Relaxed crystal structures

KYb(CO3)2 (C2/c), relaxed in r2SCAN:
{"group": "C2/c", "cell": {"a": 8.373, "b": 9.442, "c": 6.835, "beta": 110.32}, "sites": [["K", "4e", 0, 0.1235, 0.25], ["Yb", "4e", 0, 0.5927, 0.25], ["C", "8f", 0.2321, 0.3764, 0.2539], ["O", "8f", 0.0837, 0.3837, 0.1041], ["O", "8f", 0.1725, 0.2301, 0.7268], ["O", "8f", 0.2309, 0.0195, 0.6183]]}

KCO (I4/mmm), relaxed in r2SCAN:
{"group": "I4/mmm", "cell": {"a": 3.913, "c": 12.678}, "sites": [["K", "4e", 0, 0, 0.3584], ["C", "4e", 0, 0, 0.0485], ["O", "4e", 0, 0, 0.1508]]}

KTi4C3O2 (R-3m), relaxed in r2SCAN:
{"group": "R-3m", "cell": {"a": 3.058, "c": 40.731}, "sites": [["K", "3a", 0, 0, 0], ["O", "6c", 0, 0, 0.2854], ["Ti", "6c", 0, 0, 0.4095], ["C", "6c", 0, 0, 0.1047], ["Ti", "6c", 0, 0, 0.1966], ["C", "3b", 0, 0, 0.5]]}

KV4C3O2 (R-3m), relaxed in r2SCAN:
{"group": "R-3m", "cell": {"a": 2.959, "c": 39.742}, "sites": [["K", "3a", 0, 0, 0], ["O", "6c", 0, 0, 0.2842], ["V", "6c", 0, 0, 0.4114], ["C", "6c", 0, 0, 0.1071], ["V", "6c", 0, 0, 0.1977], ["C", "3b", 0, 0, 0.5]]}

KTi4C2O3 (R-3m), relaxed in r2SCAN:
{"group": "R-3m", "cell": {"a": 3.035, "c": 41}, "sites": [["K", "3a", 0, 0, 0], ["O", "6c", 0, 0, 0.2857], ["Ti", "6c", 0, 0, 0.409], ["C", "6c", 0, 0, 0.1055], ["Ti", "6c", 0, 0, 0.2], ["O", "3b", 0, 0, 0.5]]}

KTi4CO4 (R-3m), relaxed in r2SCAN:
{"group": "R-3m", "cell": {"a": 3.059, "c": 40.783}, "sites": [["K", "3a", 0, 0, 0], ["O", "6c", 0, 0, 0.2853], ["Ti", "6c", 0, 0, 0.4077], ["O", "6c", 0, 0, 0.1044], ["Ti", "6c", 0, 0, 0.1943], ["C", "3b", 0, 0, 0.5]]}

KTi4CO4 (R-3m), no spin, relaxed in r2SCAN:
{"group": "R-3m", "cell": {"a": 3.032, "c": 40.86}, "sites": [["K", "3a", 0, 0, 0], ["O", "6c", 0, 0, 0.2855], ["Ti", "6c", 0, 0, 0.4079], ["O", "6c", 0, 0, 0.1045], ["Ti", "6c", 0, 0, 0.1948], ["C", "3b", 0, 0, 0.5]]}

KTi4C2O3 (P63/mmc), relaxed in r2SCAN:
{"group": "P6_3/mmc", "cell": {"a": 3.025, "c": 27.573}, "sites": [["K", "2a", 0, 0, 0], ["O", "4f", "1/3", "2/3", 0.0709], ["Ti", "4f", "2/3", "1/3", 0.1126], ["C", "4e", 0, 0, 0.1572], ["Ti", "4f", "1/3", "2/3", 0.1986], ["O", "2d", "2/3", "1/3", 0.25]]}

KTi4CO4 (R-3m), relaxed in r2SCAN:
{"group": "R-3m", "cell": {"a": 2.977, "c": 41.931}, "sites": [["K", "3a", 0, 0, 0], ["O", "6c", 0, 0, 0.2865], ["Ti", "6c", 0, 0, 0.4074], ["O", "6c", 0, 0, 0.2269], ["Ti", "6c", 0, 0, 0.1387], ["C", "3b", 0, 0, 0.5]]}

KV4C2O2 (P-3m1), relaxed in r2SCAN:
{"group": "P-3m1", "cell": {"a": 2.938, "c": 12.897}, "sites": [["K", "1a", 0, 0, 0], ["O", "2d", "1/3", "2/3", 0.1514], ["V", "2d", "2/3", "1/3", 0.2405], ["C", "2c", 0, 0, 0.3315], ["V", "2d", "1/3", "2/3", 0.4102]]}

KV4C2O3 (P63/mmc), relaxed in r2SCAN:
{"group": "P6_3/mmc", "cell": {"a": 2.909, "c": 27.438}, "sites": [["K", "2a", 0, 0, 0], ["O", "4f", "1/3", "2/3", 0.0714], ["V", "4f", "2/3", "1/3", 0.1133], ["C", "4e", 0, 0, 0.1572], ["V", "4f", "1/3", "2/3", 0.1977], ["O", "2b", 0, 0, 0.25]]}
